Relaxed surfaces of Zr4Si7 (P-4m2)

Miller indices refer to the conventional cell with roughly a = 3.7 Å, c = 27.3 Å. A slab's termination, or an adsorbate's site, needn't be the most stable one. Unless it was free, the lattice is the bulk crystal's, which may come from another functional.

A (001) slab (14 Si and 8 Zr atoms), relaxed in r2SCAN with the first 14 atoms held:
22
Lattice="3.6904 0 0 0 3.6904 0 0 0 40.7974" pbc="T T F"
Zr 1.845 1.845 12.577
Si 0 0 13.421
Si 0 1.845 14.956
Zr 1.845 0 15.625
Zr 0 1.845 17.738
Si 1.845 0 18.407
Si 0 0 19.943
Zr 1.845 1.845 20.786
Si 1.845 0 22.922
Si 0 1.845 22.918
Zr 0 0 25.072
Si 1.845 1.845 25.863
Si 0 1.845 27.401
Zr 1.845 0 28.21
Si 1.845 1.845 7.787
Zr 0 0 8.309
Si 1.845 0 10.446
Si 0 1.845 10.443
Si 0 0 30.349
Si 1.845 1.845 30.35
Zr 0 1.845 32.474
Si 1.845 0 33.01

A (115) slab (70 Si and 40 Zr atoms), relaxed in r2SCAN:
110
Lattice="5.219 0 0 2.6095 30.2894 0 0 0 25.9068" pbc="T T F"
Si 1.266 10.209 7.357
Si 2.611 1.78 7.7
Zr 5.257 7.534 7.835
Zr 3.925 10.756 7.822
Si 2.65 8.319 7.858
Si 3.982 4.974 8.017
Si 6.52 23.673 7.977
Si 1.297 4.96 8.069
Si 5.233 15.284 8.244
Zr 3.972 29.453 8.172
Si 6.592 30.24 8.177
Zr 5.238 2.505 8.283
Si 2.648 26.899 8.341
Si 5.187 26.875 8.313
Zr 2.539 21.05 8.433
Si 5.138 21.853 8.453
Si 3.876 13.393 8.603
Si 3.865 18.497 8.617
Si 6.54 18.486 8.583
Zr 3.89 24.419 8.569
Zr 1.273 12.709 8.65
Zr 2.617 16.012 8.822
Si 3.91 9.037 9.862
Zr 2.633 6.413 10.049
Zr 1.308 9.68 10.123
Si 5.23 0.613 10.18
Si 1.314 3.9 10.324
Si 3.948 3.9 10.329
Si 5.236 7.086 10.429
Si 3.891 22.513 10.446
Zr 6.525 28.338 10.357
Zr 2.646 1.388 10.539
Zr 5.199 19.943 10.62
Si 2.603 25.806 10.602
Si 5.185 25.805 10.602
Si 2.633 14.085 10.674
Zr 6.481 23.295 10.811
Si 3.918 28.996 10.751
Si 3.893 17.401 10.873
Si 6.541 17.402 10.869
Zr 3.925 11.608 10.971
Si 2.588 20.609 11.016
Zr 5.218 14.897 11.078
Si 1.306 12.213 11.283
Si 1.317 7.953 12.256
Zr 5.217 5.273 12.47
Zr 3.928 8.557 12.523
Si 5.23 29.848 12.575
Si 1.323 2.779 12.696
Si 3.914 2.771 12.677
Si 2.612 5.997 12.786
Si 6.497 21.455 12.841
Zr 3.889 27.174 12.754
Zr 5.23 0.267 12.889
Zr 2.62 18.782 13.018
Si 2.576 24.669 12.953
Si 5.198 24.669 12.953
Si 5.221 13.052 13.12
Si 6.497 27.883 13.066
Si 3.933 16.27 13.21
Si 6.523 16.278 13.23
Zr 3.889 22.164 13.153
Si 5.23 19.49 13.332
Zr 1.318 10.491 13.384
Zr 2.608 13.775 13.437
Si 3.927 11.096 13.651
Si 3.915 6.835 14.624
Zr 2.609 4.152 14.828
Zr 1.315 7.44 14.936
Si 2.588 28.729 14.891
Si 1.284 1.647 15.034
Si 3.932 1.646 15.038
Zr 6.481 26.042 15.096
Si 5.243 4.963 15.233
Si 3.918 20.342 15.156
Si 2.603 23.532 15.305
Si 5.185 23.533 15.304
Zr 5.199 29.395 15.287
Zr 5.255 17.66 15.368
Si 2.626 11.962 15.478
Si 3.891 26.825 15.461
Si 1.339 15.148 15.578
Si 3.923 15.149 15.583
Zr 6.525 20.999 15.55
Si 2.62 18.435 15.727
Zr 3.918 9.368 15.783
Zr 5.242 12.635 15.858
Si 1.301 10.011 16.045
Zr 5.227 3.037 17.085
Si 1.255 0.551 17.29
Si 3.93 0.563 17.323
Si 1.266 5.655 17.303
Zr 3.882 6.34 17.257
Zr 3.89 24.919 17.338
Si 5.138 27.485 17.454
Zr 2.539 28.288 17.474
Zr 2.628 16.543 17.624
Si 2.648 22.439 17.566
Si 5.187 22.463 17.594
Si 2.624 3.765 17.663
Si 6.592 19.098 17.73
Zr 3.972 19.885 17.735
Si 3.906 14.089 17.838
Si 1.372 14.075 17.89
Si 6.52 25.665 17.93
Si 5.26 10.73 18.049
Zr 1.315 8.293 18.085
Zr 2.647 11.515 18.071
Si 5.22 17.269 18.207
Si 3.875 8.84 18.55

A (116) slab (70 Si and 40 Zr atoms), relaxed in r2SCAN with the first 44 atoms held:
110
Lattice="5.219 0 0 0 31.5016 0 0 0 26.6898" pbc="T T F"
Si 0 9.501 11.718
Zr 1.305 6.94 11.755
Zr 2.61 15.249 12.003
Si 1.305 17.919 12.029
Si 3.914 7.521 12.088
Zr 2.61 10.234 12.138
Si 1.305 12.735 12.067
Si 3.914 12.732 12.065
Zr 3.914 23.63 12.293
Si 0 26.315 12.327
Si 0 15.936 12.397
Zr 3.914 18.621 12.431
Si 0 21.126 12.362
Si 2.61 21.126 12.362
Zr 2.61 0.516 12.586
Si 3.914 3.229 12.636
Si 1.305 24.333 12.695
Zr 2.61 27.002 12.721
Si 1.305 29.516 12.657
Si 3.914 29.519 12.659
Si 0 1.248 13.006
Zr 1.305 3.809 12.969
Zr 3.914 5.643 14.02
Si 2.61 8.204 13.983
Si 1.305 11.435 14.33
Si 3.914 11.438 14.331
Zr 0 13.952 14.268
Si 3.914 16.622 14.293
Si 1.305 6.224 14.352
Zr 0 8.937 14.402
Si 0 19.829 14.626
Si 2.61 19.829 14.626
Zr 1.305 22.333 14.557
Si 2.61 25.018 14.592
Si 2.61 14.639 14.661
Zr 1.305 17.324 14.695
Si 1.305 1.932 14.901
Si 1.305 28.222 14.923
Si 3.914 28.219 14.921
Zr 0 30.72 14.851
Si 3.914 23.036 14.96
Zr 0 25.705 14.985
Zr 3.914 2.512 15.233
Si 2.61 31.453 15.27
Si 1.316 21.535 7.565
Si 5.195 28.861 7.6
Si 0.007 23.665 7.927
Si 2.624 23.668 7.945
Zr 3.97 26.237 7.913
Si 1.383 27.037 7.931
Si 3.865 5.906 7.983
Zr 3.924 21.235 8.06
Si 1.37 0.577 8.167
Si 3.897 0.555 8.212
Zr 2.639 3.174 8.214
Zr 2.614 29.579 8.235
Si 0.031 3.974 8.303
Zr 1.306 6.407 8.505
Si 2.615 10.858 9.33
Zr 3.883 8.264 9.531
Si 3.977 19.032 9.55
Si 1.265 8.941 9.581
Zr 0.001 11.491 9.935
Si 1.268 13.966 9.877
Si 3.921 13.961 9.853
Zr 5.153 16.508 9.878
Si 2.511 17.283 9.985
Zr 1.318 24.989 10.038
Si 2.611 27.554 10.008
Zr 1.319 19.924 10.119
Si 0.005 22.42 10.139
Si 2.616 22.424 10.133
Zr 0.015 1.861 10.298
Si 1.29 4.506 10.363
Zr 0.024 28.289 10.416
Si 1.322 30.819 10.374
Si 3.921 30.816 10.369
Si 3.92 25.638 10.462
Si 2.618 2.517 10.748
Zr 3.907 5.126 10.683
Si 0.006 6.91 16.233
Zr 1.293 4.331 16.311
Si 3.894 4.945 16.637
Si 1.32 10.128 16.559
Si 3.927 10.134 16.558
Zr 2.607 12.641 16.578
Zr 2.634 7.577 16.658
Si 1.406 15.28 16.714
Zr 3.98 16.055 16.81
Si 2.656 18.605 16.818
Si 5.205 18.617 16.836
Zr 3.915 21.071 16.758
Si 5.169 23.609 16.985
Zr 2.617 29.453 17.049
Zr 2.564 24.401 17.113
Si 1.34 26.973 17.139
Si 3.875 26.972 17.107
Si 5.168 13.525 17.152
Si 3.868 0.51 17.414
Si 1.325 21.75 17.371
Zr 1.267 1.187 17.463
Si 0.01 30.104 17.654
Zr 3.902 3.04 18.485
Zr 0.014 11.313 18.643
Si 2.629 5.47 18.718
Si 1.308 8.884 18.729
Zr 0.01 6.264 18.777
Si 3.939 8.858 18.786
Si 1.238 3.547 19.011
Si 2.624 11.002 19.1

A (113) slab (70 Si and 40 Zr atoms), relaxed in r2SCAN:
110
Lattice="5.219 0 0 2.6095 28.434 0 0 0 27.5818" pbc="T T F"
Si 5.215 3.477 7.357
Zr 2.644 4.267 7.871
Si 1.385 1.783 8.13
Si 1.253 11.165 8.151
Zr 3.972 0.998 8.268
Si 5.214 16.339 8.277
Si 3.937 19.423 8.269
Si 6.556 19.545 8.286
Zr 3.914 11.784 8.535
Zr 2.595 17.124 8.715
Si 5.274 26.942 8.824
Si 2.64 9.364 8.905
Si 3.862 14.509 8.926
Si 2.571 26.919 8.853
Zr 5.251 8.58 9.015
Zr 6.483 13.835 9.058
Si 3.864 23.728 9.08
Si 1.33 6.076 9.54
Si 3.949 6.104 9.49
Zr 6.498 24.517 9.496
Si 2.523 21.84 9.619
Zr 5.143 21.225 9.894
Si 2.624 2.779 10.016
Zr 5.256 3.603 10.214
Zr 1.301 0.281 10.569
Si 3.888 18.756 10.605
Si 6.505 18.757 10.596
Si 3.898 10.38 10.798
Si 3.918 0.981 10.878
Si 2.621 15.502 10.866
Zr 1.3 11.063 10.962
Zr 5.209 16.343 11.149
Si 2.578 26.258 11.274
Si 5.227 26.263 11.263
Zr 2.629 7.807 11.391
Zr 3.917 13.094 11.52
Si 5.234 8.573 11.649
Si 6.562 22.979 11.645
Si 1.299 13.738 11.739
Zr 3.91 23.831 11.924
Si 1.318 5.363 12.008
Si 3.935 5.37 12.022
Zr 2.593 20.505 12.355
Si 5.238 2.138 12.512
Si 5.198 21.284 12.578
Zr 2.628 2.91 12.732
Si 3.916 18.032 13.061
Si 6.521 18.037 13.07
Zr 6.513 27.99 13.161
Si 1.295 0.284 13.326
Si 1.312 9.686 13.335
Si 5.22 14.841 13.436
Zr 3.923 10.327 13.506
Zr 2.608 15.624 13.661
Si 2.602 25.56 13.791
Si 5.193 25.56 13.791
Zr 5.218 7.062 13.92
Si 2.611 7.845 14.146
Zr 1.314 12.359 14.076
Si 3.921 13 14.247
Si 3.905 22.402 14.255
Zr 6.513 23.131 14.421
Si 3.912 4.649 14.511
Si 1.306 4.654 14.521
Zr 5.237 19.776 14.85
Si 2.588 1.402 15.004
Si 2.628 20.548 15.07
Zr 5.202 2.181 15.227
Si 3.927 17.323 15.574
Si 6.545 17.316 15.56
Zr 3.91 27.289 15.658
Si 3.908 8.949 15.842
Si 2.625 14.113 15.933
Si 6.562 28.142 15.937
Zr 1.307 9.592 16.062
Zr 5.238 14.879 16.191
Si 2.578 24.863 16.308
Si 5.227 24.857 16.318
Zr 2.6 6.343 16.432
Zr 3.91 11.623 16.619
Si 5.23 7.184 16.716
Si 6.527 21.705 16.704
Si 1.289 12.306 16.784
Si 1.279 3.93 16.977
Si 3.895 3.93 16.986
Zr 3.91 22.405 17.013
Zr 2.647 19.083 17.368
Si 5.234 19.907 17.566
Zr 2.534 1.462 17.688
Si 5.132 0.847 17.963
Si 3.939 16.61 18.042
Si 6.559 16.582 18.092
Zr 6.498 26.603 18.086
Zr 3.874 8.851 18.524
Si 3.864 27.393 18.502
Zr 2.642 14.107 18.567
Si 1.253 8.177 18.656
Si 5.25 13.322 18.677
Si 2.571 24.201 18.729
Si 5.274 24.178 18.757
Zr 5.205 5.563 18.867
Zr 1.304 10.903 19.046
Si 3.947 3.142 19.296
Si 1.327 3.263 19.313
Si 2.605 6.347 19.305
Zr 6.582 21.688 19.314
Si 3.862 11.521 19.43
Si 3.994 20.903 19.452
Zr 5.254 18.419 19.711
Si 2.606 19.209 20.225

A (112) slab (56 Si and 32 Zr atoms), relaxed in r2SCAN with the first 36 atoms held:
88
Lattice="5.219 0 0 0 27.8289 0 0 0 25.2536" pbc="T T F"
Si 0 15.649 10.787
Zr 2.61 16.478 10.945
Si 3.914 23.22 10.904
Si 0 2.938 11.017
Si 1.305 10.506 11.133
Zr 1.305 24.015 11.056
Zr 2.61 3.715 11.165
Zr 3.914 11.163 11.259
Zr 1.305 13.24 11.655
Zr 0 20.688 11.749
Si 3.914 13.897 11.78
Zr 3.914 0.388 11.858
Si 2.61 21.465 11.897
Si 1.305 1.183 12.01
Zr 0 7.925 11.969
Si 2.61 8.754 12.127
Si 1.305 18.327 12.626
Si 3.914 18.331 12.627
Si 0 25.871 12.738
Si 2.61 25.871 12.738
Si 3.914 5.582 12.85
Si 1.305 5.586 12.85
Si 2.61 15.16 13.35
Zr 0 15.989 13.508
Si 1.305 22.731 13.467
Si 2.61 2.449 13.58
Zr 3.914 23.526 13.619
Zr 0 3.226 13.728
Si 3.914 10.017 13.696
Zr 1.305 10.674 13.822
Zr 3.914 12.75 14.218
Si 1.305 13.407 14.344
Zr 2.61 20.198 14.312
Zr 1.305 27.728 14.421
Zr 2.61 7.435 14.532
Si 0 20.975 14.46
Si 1.491 6.404 7.948
Si 2.65 15.957 7.928
Si 2.562 26.775 7.869
Si 5.158 26.937 7.885
Si 4.146 6.707 8.046
Si 1.34 23.705 8.172
Si 2.659 3.429 8.286
Si 2.638 18.275 8.266
Si 3.888 11.019 8.43
Zr 0.003 16.957 8.527
Zr 3.929 24.533 8.549
Zr 0.041 4.216 8.65
Zr 1.309 11.655 8.771
Si 1.238 14.377 8.989
Si 4 1.659 9.138
Zr 3.883 13.741 9.111
Si 5.185 22.054 9.166
Zr 1.373 0.962 9.323
Si 0.038 9.23 9.259
Zr 2.584 21.195 9.253
Zr 2.64 8.486 9.427
Si 1.235 18.825 10.183
Si 3.994 18.848 10.184
Si 0.026 26.359 10.23
Si 2.623 26.367 10.246
Si 1.323 6.09 10.341
Si 3.918 6.055 10.364
Si 3.928 0.739 14.538
Si 0.02 8.317 14.698
Si 1.233 17.823 15.098
Si 3.971 17.833 15.076
Si 0.015 25.386 15.312
Si 2.608 25.374 15.319
Si 1.303 5.088 15.417
Si 3.903 5.084 15.416
Zr 2.647 15.457 16.001
Si 0.028 14.613 16.108
Zr 1.362 22.978 16.053
Zr 2.559 2.689 16.176
Si 4.006 22.238 16.175
Si 5.151 1.922 16.325
Zr 3.89 10.166 16.371
Si 1.268 9.518 16.56
Zr 1.313 12.261 16.712
Zr 5.207 19.695 16.74
Zr 3.898 27.304 16.826
Zr 0.009 7.007 16.951
Si 3.872 12.894 17.045
Si 2.584 18.425 17.022
Si 1.326 0.316 17.268
Si 2.567 20.758 17.32
Si 2.638 7.786 17.367

A (111) slab (56 Si and 32 Zr atoms), relaxed in r2SCAN:
88
Lattice="5.219 0 0 2.6095 27.4594 0 0 0 24.9843" pbc="T T F"
Si 5.244 16.772 7.46
Si 3.944 2.948 7.559
Zr 1.334 2.091 7.756
Zr 2.613 17.579 7.798
Si 2.594 22.84 8.01
Zr 5.189 21.944 8.199
Si 1.361 7.232 8.325
Si 3.975 7.222 8.336
Si 1.279 11.711 8.283
Si 3.877 15.118 8.431
Zr 3.921 12.372 8.554
Zr 6.502 14.493 8.689
Si 5.234 27.23 8.718
Si 2.615 27.277 8.728
Si 5.286 4.406 8.814
Si 3.896 19.655 9.102
Si 6.508 19.663 9.142
Zr 2.671 5.005 9.186
Si 2.646 10.019 9.299
Si 6.446 24.221 9.29
Zr 5.249 9.3 9.531
Zr 3.857 24.948 9.639
Zr 3.908 1.843 10.174
Si 2.621 16.495 10.171
Si 1.267 2.669 10.283
Zr 5.208 17.362 10.251
Zr 2.597 21.729 10.63
Si 5.235 22.568 10.726
Si 1.31 7.026 10.751
Si 3.918 7.031 10.753
Si 3.877 11.45 11.038
Zr 1.293 12.158 11.066
Si 2.635 26.997 11.191
Si 5.186 26.992 11.19
Zr 3.924 14.253 11.252
Si 6.513 14.916 11.343
Si 2.618 3.99 11.703
Si 3.9 19.422 11.653
Si 6.518 19.432 11.66
Zr 5.208 4.766 11.754
Zr 2.6 9.066 12.123
Si 3.897 23.907 12.142
Si 5.222 9.864 12.206
Zr 6.525 24.695 12.171
Zr 1.306 1.524 12.814
Si 3.897 2.313 12.842
Si 5.222 16.356 12.778
Zr 2.6 17.153 12.861
Zr 5.208 21.454 13.231
Si 1.299 6.787 13.324
Si 3.9 6.798 13.331
Si 2.618 22.229 13.281
Si 1.294 11.304 13.641
Zr 3.924 11.967 13.733
Si 2.577 26.687 13.795
Si 5.244 26.682 13.794
Zr 6.512 14.061 13.919
Si 3.877 14.769 13.947
Si 3.918 19.188 14.231
Si 6.529 19.193 14.233
Si 5.235 3.651 14.259
Zr 2.597 4.491 14.354
Zr 5.208 8.858 14.734
Si 6.486 23.551 14.701
Si 2.621 9.724 14.814
Zr 3.908 24.377 14.81
Zr 3.857 1.271 15.346
Zr 5.249 16.92 15.453
Si 1.227 1.998 15.694
Si 2.646 16.201 15.686
Si 1.288 6.556 15.842
Zr 2.671 21.214 15.799
Si 3.896 6.564 15.883
Si 5.286 21.813 16.17
Zr 1.283 11.726 16.295
Si 2.625 26.448 16.266
Si 5.224 26.401 16.256
Zr 3.921 13.847 16.43
Si 3.877 11.102 16.554
Si 3.975 18.998 16.648
Si 6.498 14.508 16.701
Si 6.58 18.988 16.659
Zr 5.189 4.276 16.785
Si 2.594 3.379 16.974
Zr 2.613 8.64 17.186
Zr 6.553 24.128 17.228
Si 3.944 23.272 17.426
Si 5.244 9.448 17.524

A (110) slab (56 Si and 32 Zr atoms), relaxed in r2SCAN with the first 44 atoms held:
88
Lattice="5.219 0 0 0 27.3351 0 0 0 24.1333" pbc="T T F"
Zr 3.914 2.139 10.11
Si 1.305 2.948 10.11
Si 1.305 7.431 10.11
Si 3.914 7.427 10.11
Si 3.914 11.942 10.11
Zr 1.305 12.611 10.11
Zr 3.914 14.724 10.11
Si 1.305 15.393 10.11
Si 1.305 19.908 10.11
Si 3.914 19.904 10.11
Si 3.914 24.387 10.11
Zr 1.305 25.196 10.11
Si 0 0 11.414
Si 2.61 0 11.414
Si 2.61 4.486 11.414
Zr 0 5.277 11.414
Zr 2.61 9.563 11.414
Si 0 10.407 11.414
Si 0 16.929 11.414
Zr 2.61 17.772 11.414
Zr 0 22.058 11.414
Si 2.61 22.849 11.414
Zr 1.305 2.139 12.719
Si 3.914 2.948 12.719
Si 1.305 7.427 12.719
Si 3.914 7.431 12.719
Si 1.305 11.942 12.719
Zr 3.914 12.611 12.719
Zr 1.305 14.724 12.719
Si 3.914 15.393 12.719
Si 1.305 19.904 12.719
Si 3.914 19.908 12.719
Si 1.305 24.387 12.719
Zr 3.914 25.196 12.719
Si 0 0 14.024
Si 2.61 0 14.024
Si 0 4.486 14.024
Zr 2.61 5.277 14.024
Zr 0 9.563 14.024
Si 2.61 10.407 14.024
Si 2.61 16.929 14.024
Zr 0 17.772 14.024
Zr 2.61 22.058 14.024
Si 0 22.849 14.024
Si 3.937 3.004 7.392
Si 1.283 11.934 7.355
Si 3.936 15.401 7.355
Si 1.282 24.331 7.392
Zr 1.331 2.169 7.634
Zr 3.934 12.655 7.562
Zr 1.285 14.68 7.562
Zr 3.888 25.166 7.634
Si 1.345 7.4 7.701
Si 3.956 7.437 7.707
Si 1.263 19.898 7.707
Si 3.874 19.935 7.701
Si 0.077 4.538 8.534
Si 2.674 10.378 8.54
Si 2.545 16.957 8.54
Si 5.142 22.797 8.534
Si 0 0 8.81
Si 2.61 0 8.792
Zr 2.676 5.243 8.798
Zr 0.051 9.611 8.776
Zr 5.168 17.725 8.776
Zr 2.543 22.092 8.798
Zr 3.859 2.179 15.338
Si 1.297 7.415 15.29
Si 3.896 7.432 15.337
Zr 1.284 12.56 15.323
Zr 3.935 14.775 15.323
Si 1.323 19.903 15.337
Si 3.922 19.92 15.29
Zr 1.361 25.156 15.338
Si 1.23 2.901 15.589
Si 3.878 11.977 15.592
Si 1.341 15.358 15.592
Si 3.989 24.434 15.589
Si 0 0 16.44
Si 2.61 0 16.427
Zr 5.194 5.263 16.496
Zr 2.613 9.592 16.492
Zr 2.607 17.743 16.492
Zr 0.025 22.072 16.496
Si 2.591 4.418 16.744
Si 0.021 10.445 16.744
Si 5.198 16.89 16.744
Si 2.628 22.917 16.744

A (2 0 11) slab (98 Si and 56 Zr atoms), relaxed in r2SCAN with the first 66 atoms held:
154
Lattice="3.6904 0 0 0 68.0937 0 0 0 26.5636" pbc="T T F"
Si 1.845 0.787 11.368
Si 0 6.991 11.378
Si 1.845 50.326 11.38
Zr 1.845 56.611 11.45
Si 1.845 59.595 11.368
Zr 1.845 65.871 11.431
Zr 0 13.309 11.473
Zr 1.845 38.168 11.546
Si 0 29.013 11.642
Si 1.845 63.056 11.64
Si 0 10.483 11.673
Si 0 19.746 11.656
Si 1.845 44.527 11.671
Si 1.845 53.793 11.656
Zr 0 26.183 11.839
Zr 0 35.371 11.767
Si 0 4.658 11.944
Zr 0 16.929 11.863
Si 0 23.214 11.933
Si 0 32.502 11.934
Zr 1.845 41.716 11.881
Si 1.845 47.991 11.945
Si 1.845 24.448 12.849
Si 1.845 33.734 12.85
Si 1.845 15.179 12.861
Zr 1.845 21.464 12.931
Zr 1.845 30.724 12.913
Si 0 39.938 12.86
Zr 1.845 3.021 13.027
Zr 0 46.256 12.955
Si 1.845 18.646 13.138
Si 1.845 27.909 13.121
Si 0 52.693 13.138
Si 0 61.959 13.123
Zr 0 0.224 13.248
Si 1.845 9.38 13.152
Si 0 43.43 13.154
Zr 0 49.876 13.344
Zr 0 59.13 13.321
Zr 1.845 6.569 13.363
Si 1.845 12.845 13.426
Si 0 37.605 13.426
Si 0 56.16 13.414
Si 0 65.448 13.416
Si 0 4.791 14.341
Si 1.845 48.126 14.343
Si 1.845 57.395 14.331
Si 1.845 66.681 14.331
Zr 0 11.109 14.436
Zr 1.845 54.41 14.413
Zr 1.845 63.671 14.394
Zr 1.845 35.968 14.509
Si 0 8.283 14.636
Si 0 17.546 14.619
Si 0 26.812 14.605
Si 1.845 42.327 14.634
Si 1.845 51.593 14.619
Si 1.845 60.856 14.603
Zr 0 33.171 14.73
Zr 0 14.729 14.825
Zr 0 23.983 14.802
Zr 1.845 39.515 14.844
Si 0 2.458 14.907
Si 0 21.013 14.895
Si 0 30.301 14.897
Si 1.845 45.791 14.908
Si 1.845 17.418 7.543
Si 0 42.265 7.576
Zr 0 15.607 8.549
Zr 1.845 40.482 8.59
Si 0 12.846 8.816
Si 0 21.794 8.807
Si 0 25.535 8.787
Si 0 31.09 8.78
Si 0 34.887 8.789
Zr 0 37.657 8.809
Si 1.845 46.624 8.834
Zr 1.845 43.904 8.943
Zr 0 19.048 8.951
Zr 0 28.4 9.028
Si 0 7.129 9.055
Si 1.845 50.452 9.057
Si 1.845 26.575 9.789
Si 1.845 35.973 9.834
Si 1.845 17.287 9.879
Si 0 42.154 9.914
Si 1.845 11.613 10.038
Zr 1.845 23.666 9.973
Zr 1.845 32.973 9.962
Zr 0 48.532 10.012
Zr 1.845 5.314 10.075
Si 1.845 20.854 10.117
Si 1.845 30.155 10.122
Si 0 45.682 10.137
Zr 0 2.481 10.316
Si 0 54.766 10.307
Si 0 58.528 10.322
Si 0 64.012 10.266
Si 0 67.819 10.282
Zr 1.845 8.773 10.402
Si 1.845 14.935 10.358
Si 0 39.818 10.442
Zr 0 52.043 10.402
Zr 0 61.345 10.503
Si 1.845 13.029 15.865
Zr 1.845 19.275 15.918
Si 1.845 22.234 15.853
Zr 1.845 28.526 15.907
Si 1.845 31.527 15.866
Si 0 37.817 15.889
Zr 0 44.039 15.917
Zr 1.845 0.822 15.994
Si 1.845 25.713 16.046
Si 1.845 16.467 16.054
Si 0 59.702 16.115
Si 1.845 7.16 16.16
Si 0 50.41 16.15
Zr 0 66.033 16.178
Zr 1.845 4.317 16.328
Si 0 41.21 16.344
Zr 0 47.58 16.301
Zr 0 56.897 16.285
Si 1.845 10.728 16.407
Si 0 35.427 16.397
Si 0 53.987 16.442
Si 0 63.262 16.46
Si 0 2.388 17.243
Si 1.845 45.644 17.228
Zr 1.845 52.167 17.239
Zr 1.845 61.445 17.216
Zr 0 8.949 17.35
Si 1.845 64.331 17.447
Si 0 6.206 17.475
Zr 1.845 33.781 17.481
Si 1.845 39.989 17.492
Si 1.845 49.494 17.519
Si 1.845 55.022 17.454
Si 1.845 58.763 17.484
Si 0 15.271 17.632
Si 0 24.558 17.585
Zr 0 30.888 17.693
Zr 1.845 37.202 17.736
Zr 0 12.442 17.794
Zr 0 21.748 17.792
Si 0 18.854 17.947
Si 0 28.124 17.969
Si 1.845 10.518 18.723
Zr 1.845 17.03 18.694
Zr 1.845 26.3 18.68
Si 0 35.414 18.748
Si 1.845 14.363 18.996
Si 1.845 19.879 18.97
Si 1.845 23.624 18.954
Si 1.845 29.195 18.952

A (103) slab (42 Si and 24 Zr atoms), relaxed in r2SCAN with the first 30 atoms held:
66
Lattice="3.6904 0 0 0 29.492 0 0 0 27.1181" pbc="T T F"
Zr 0 24.046 11.342
Si 0 4.809 11.514
Si 1.845 9.683 11.497
Zr 0 20.445 11.874
Zr 1.845 15.78 11.975
Si 1.845 26.029 12.145
Zr 1.845 6.785 12.314
Zr 0 2.121 12.416
Zr 1.845 12.262 12.541
Si 1.845 22.603 12.748
Si 0 17.759 12.777
Si 1.845 4.113 13.223
Si 0 28.761 13.252
Si 0 14.305 13.369
Zr 0 9.61 13.458
Si 1.845 0.694 13.829
Si 1.845 20.485 13.881
Si 0 25.336 13.855
Si 0 6.875 14.341
Si 0 12.189 14.503
Si 1.845 17.063 14.486
Zr 1.845 27.318 14.658
Zr 0 22.661 14.762
Si 0 3.424 14.934
Si 1.845 8.298 14.917
Zr 0 19.059 15.294
Zr 1.845 14.395 15.396
Si 1.845 24.643 15.565
Zr 1.845 5.4 15.735
Zr 0 0.735 15.836
Si 0 9.873 7.328
Si 1.845 11.189 7.927
Si 0 6.134 8.198
Zr 1.845 8.283 8.859
Zr 0 3.59 9.124
Zr 1.845 13.673 9.199
Si 0 0.762 9.626
Si 1.845 5.572 9.733
Si 0 15.555 9.824
Zr 0 10.995 10.017
Si 1.845 2.019 10.34
Si 1.845 22.135 10.467
Si 0 26.653 10.587
Si 0 8.256 10.869
Si 0 13.57 11.085
Si 1.845 18.383 11.248
Zr 1.845 28.728 11.252
Zr 1.845 10.861 15.997
Si 0 16.39 16.179
Si 1.845 21.259 16.199
Si 1.845 2.831 16.511
Si 0 27.445 16.729
Zr 0 8.345 16.828
Si 0 12.911 16.792
Si 1.845 19.166 17.302
Si 0 23.897 17.351
Si 1.845 28.7 17.447
Zr 1.845 25.875 17.949
Si 1.845 15.655 17.951
Si 0 10.916 18.118
Zr 0 21.196 18.22
Zr 1.845 13.003 18.71
Zr 0 17.68 18.673
Si 1.845 23.363 18.908
Si 0 15.007 19.459
Si 1.845 19.55 19.594
